Relaxed structures: Fm-3m Xe(100) on I-42d CuPN2(101)

2 cells of Xe(100) on 2 of CuPN2(101), with [011] along [010]; the film is strained by +2.8% and +2.4% in the plane and −3.2% along its normal. The learned potential PET-MAD placed the film on the substrate, for up to three pairs of terminations. DFT then relaxed up to 6 Å on each side of the interface, with the rest of the substrate held and the rest of the film rigid, and the same atoms of each slab alone.

The interface (Cu20N40P20Xe12), relaxed in r2SCAN+rVV10:
92
Lattice="4.45 0 0 0 8.8651 0 0 0 50.4" pbc="T T F"
Cu 0.013 6.995 6.947
N 1.547 8.017 7.06
Cu 0.218 0.445 7.764
N 1.122 2.101 8.369
P 4.418 3.327 8.372
N 3.306 6.464 8.396
P 2.208 7.699 8.467
N 3.008 0.247 9.005
N 0.755 4.657 9.057
P 2.24 1.656 9.446
P 0.005 6.029 9.471
N 3.362 2.832 9.712
N 1.129 7.242 9.714
Cu 2.23 4.378 10.349
Cu 0.007 8.808 10.402
N 1.469 1.325 10.919
N 3.678 5.767 10.939
Cu 4.431 2.68 11.386
Cu 2.224 7.136 11.4
N 1.111 4.273 12.194
N 3.335 8.707 12.199
P 2.218 1.048 12.338
P 4.445 5.477 12.345
N 2.961 2.434 12.839
N 0.736 6.867 12.839
P 2.225 3.821 13.32
P 0 8.254 13.32
N 1.113 0.587 13.476
N 3.337 5.02 13.476
Cu 0 2.164 14.283
Cu 2.225 6.596 14.283
N 1.489 3.551 14.764
N 3.714 7.983 14.764
Cu 2.225 0.506 15.245
Cu 0 4.938 15.245
N 3.337 2.082 16.052
N 1.113 6.515 16.052
P 2.225 3.28 16.207
P 0 7.713 16.207
N 0.736 0.235 16.688
N 2.961 4.668 16.688
P 0 1.623 17.169
P 2.225 6.055 17.169
N 1.113 2.821 17.324
N 3.337 7.253 17.324
Cu 0 4.397 18.131
Cu 2.225 8.83 18.131
N 3.714 1.352 18.612
N 1.489 5.785 18.612
Cu 2.225 2.74 19.093
Cu 0 7.172 19.093
N 3.337 4.316 19.9
N 1.113 8.749 19.9
P 0 1.082 20.056
P 2.225 5.514 20.056
N 0.736 2.469 20.537
N 2.961 6.902 20.537
P 4.442 3.856 21.037
P 2.217 8.287 21.033
N 3.339 0.627 21.191
N 1.113 5.056 21.181
Cu 2.214 2.211 22.016
Cu 0 6.616 21.986
N 3.699 3.588 22.474
N 1.465 8.01 22.451
Cu 4.428 0.577 23.01
Cu 2.213 4.98 22.983
N 1.123 2.091 23.694
N 3.369 6.549 23.658
P 2.232 7.749 23.912
P 4.449 3.276 23.951
N 2.979 0.251 24.357
N 0.769 4.668 24.424
P 4.423 6.095 24.902
P 2.197 1.596 24.993
N 3.344 2.809 25.039
N 1.114 7.273 24.996
Cu 2.412 4.445 25.706
N 3.675 5.83 26.28
Cu 2.186 6.862 26.618
Xe 1.108 3.614 28.37
Xe 0.978 8.29 28.497
Xe 3.297 5.928 31.279
Xe 3.32 1.528 31.399
Xe 1.095 3.728 34.314
Xe 1.095 8.161 34.314
Xe 3.32 1.512 37.276
Xe 3.32 5.945 37.276
Xe 1.088 3.707 40.287
Xe 1.088 8.14 40.287
Xe 3.295 1.515 43.385
Xe 3.295 5.947 43.385

The strained slab of Fm-3m Xe(100) alone (Xe12), relaxed in r2SCAN+rVV10:
12
Lattice="4.45 0 0 0 8.8651 0 0 0 28.8" pbc="T T F"
Xe 1.095 3.723 6.797
Xe 1.092 8.156 6.799
Xe 3.328 1.505 9.897
Xe 3.33 5.939 9.898
Xe 1.115 3.726 12.932
Xe 1.115 8.159 12.932
Xe 3.34 1.51 15.894
Xe 3.34 5.942 15.894
Xe 1.107 3.704 18.905
Xe 1.107 8.137 18.905
Xe 3.315 1.512 22.003
Xe 3.315 5.945 22.003
